Relaxed structures from a DFT study of the aqueous cleavage of the Ge-Si bond of Ge(SiH3)(OH)2-SiH3 (a cluster model of SiGe) by HF with acetic acid; 3 further explicit waters, its parts already together

They can include metastable forms and fragments. Learned potentials proposed many of the starting structures.

The reactants' complex (2 C, 1 F, 1 Ge, 19 H, 7 O and 2 Si atoms, singlet), relaxed in B3LYP-D4 in a continuum of water:
32
pbc="F F F"
O 0.914 -0.204 0.728
Ge 1.318 0.807 -0.741
O -0.151 1.907 -0.917
Si 3.238 2.156 -0.201
Si 1.249 -0.646 -2.66
F 0.051 1.253 2.652
C -1.277 -4.302 -0.363
C -0.99 -2.836 -0.228
O -0.061 -2.545 0.649
O -1.57 -1.984 -0.912
O -0.145 3.459 1.294
O -2.352 0.595 2.135
O -2.199 0.481 -0.385
H 0.615 0.357 1.51
H -0.154 2.586 -0.187
H 3.032 2.792 1.124
H 4.43 1.274 -0.16
H 3.416 3.195 -1.244
H 1.462 -2.045 -2.218
H -0.068 -0.5 -3.323
H 2.33 -0.243 -3.593
H -2.947 1.292 2.452
H -0.452 -4.76 -0.934
H -1.302 -4.781 0.626
H -2.219 -4.464 -0.899
H -1.897 -0.465 -0.583
H -0.022 2.663 1.884
H 0.652 3.997 1.415
H -1.422 0.875 2.41
H 0.233 -1.554 0.653
H -1.406 1.094 -0.636
H -2.305 0.546 0.653

The products' complex (2 C, 1 F, 1 Ge, 19 H, 7 O and 2 Si atoms, singlet), relaxed in B3LYP-D4 in a continuum of water:
32
pbc="F F F"
O -0.674 2.753 -0.62
Ge -0.125 1.868 0.85
O -1.075 0.362 0.791
Si 2.233 1.792 1.296
Si 0.525 -1.588 3.237
F -0.995 2.708 2.164
C 2.399 -2.307 -0.89
C 1.205 -1.453 -1.2
O 1.429 -0.508 -2.085
O 0.111 -1.605 -0.65
O -0.557 0.97 -2.747
O -3.653 0.426 -0.132
O -2.933 -0.38 -2.645
H 0.59 0.055 -2.297
H 1.49 -1.224 2.174
H 2.389 1.53 2.742
H 2.771 3.116 0.912
H 2.79 0.704 0.466
H -0.579 -2.391 2.66
H 1.225 -2.389 4.273
H -0.017 -0.355 3.857
H -4.165 -0.22 0.377
H 2.094 -3.217 -0.359
H 3.072 -1.722 -0.241
H 2.952 -2.555 -1.807
H -3.279 -0.113 -1.756
H -0.644 1.66 -2.052
H -1.42 0.483 -2.739
H -2.751 0.417 0.273
H -0.166 3.563 -0.794
H -0.659 -0.336 0.226
H -3.582 -0.043 -3.281

An intermediate (2 C, 1 F, 1 Ge, 19 H, 7 O and 2 Si atoms, singlet), relaxed in B3LYP-D4 in a continuum of water:
32
pbc="F F F"
O 0.748 -1.483 -0.276
Ge 0.901 -0.568 1.337
O -0.775 0.668 0.447
Si 2.326 1.354 1.167
Si -0.608 -1.333 3.036
F 2.304 -1.726 1.869
C 1.134 1.555 -4.068
C 0.745 0.98 -2.739
O 1.155 -0.259 -2.555
O 0.107 1.609 -1.893
O -1.208 2.597 2.441
O -1.594 -2.894 -0.592
O -3.04 -0.697 0.068
H 1.443 -2.163 -0.301
H -1.638 0.182 0.306
H 3.325 1.062 0.108
H 1.576 2.585 0.829
H 3.02 1.526 2.467
H -0.91 -2.759 2.759
H 0.085 -1.217 4.343
H -1.861 -0.543 3.059
H -0.492 1.006 -0.445
H 0.715 2.56 -4.191
H 0.783 0.894 -4.874
H 2.233 1.597 -4.133
H 0.925 -0.638 -1.644
H -1.08 1.949 1.714
H -1.781 2.138 3.073
H -0.73 -2.418 -0.522
H -1.672 -3.143 -1.525
H -3.504 -0.853 0.905
H -2.629 -1.567 -0.172

An intermediate (2 C, 1 F, 1 Ge, 19 H, 7 O and 2 Si atoms, singlet), relaxed in B3LYP-D4 in a continuum of water:
32
pbc="F F F"
O -0.033 1.889 -0.328
Ge 0.238 1.472 1.465
O 0.397 -0.43 0.797
Si 2.52 1.687 2.168
Si -1.746 1.084 2.751
F 0.015 3.423 1.755
C 2.42 -2.022 -3.181
C 1.406 -1.448 -2.233
O 0.192 -1.451 -2.484
O 1.91 -0.961 -1.131
O -1.409 0.503 -1.873
O -1.736 -2.1 0.588
O -3.442 -0.428 -0.622
H -0.823 -0.301 -2.058
H 0.829 -0.957 1.488
H 2.587 2.373 3.483
H 3.24 2.508 1.159
H 3.189 0.364 2.278
H -2.926 1.394 1.9
H -1.839 -0.329 3.199
H -1.769 1.97 3.942
H -1.489 -2.776 -0.061
H 3.235 -1.299 -3.336
H 1.954 -2.284 -4.138
H 2.862 -2.922 -2.725
H -2.918 -1.097 -0.1
H -0.86 1.104 -1.206
H -2.253 0.173 -1.387
H -0.953 -1.486 0.63
H -0.228 2.838 -0.387
H 1.209 -0.696 -0.386
H -3.777 0.206 0.031

An intermediate (2 C, 1 F, 1 Ge, 19 H, 7 O and 2 Si atoms, singlet), relaxed in B3LYP-D4 in a continuum of water:
32
pbc="F F F"
O 0.591 1.794 -0.963
Ge -1.172 1.496 -1.113
O -1.379 -0.287 -1.24
Si -2.7 2.598 0.367
Si 1.01 1.282 2.226
F -1.415 2.043 -2.798
C 3.062 -1.789 -3.047
C 2.004 -0.98 -2.362
O 2.242 0.312 -2.335
O 1.001 -1.486 -1.845
O -1.664 -1.77 0.87
O -2.165 -0.553 3.074
O 0.845 -2.242 0.901
H 0.831 1.71 0.029
H -0.521 -0.707 -1.515
H -2.902 1.711 1.529
H -2.057 3.875 0.743
H -3.955 2.814 -0.388
H 1.48 -0.138 2.554
H 1.954 2.004 3.177
H -0.202 1.271 3.161
H -1.901 -1.253 1.724
H 3.949 -1.822 -2.393
H 2.708 -2.81 -3.231
H 3.364 -1.305 -3.988
H -0.664 -2.025 0.941
H -1.686 -1.132 0.079
H 1.55 0.834 -1.802
H -1.47 0.129 3.185
H -3 -0.057 3.053
H 1.206 -1.507 1.435
H 1.056 -2.01 -0.028
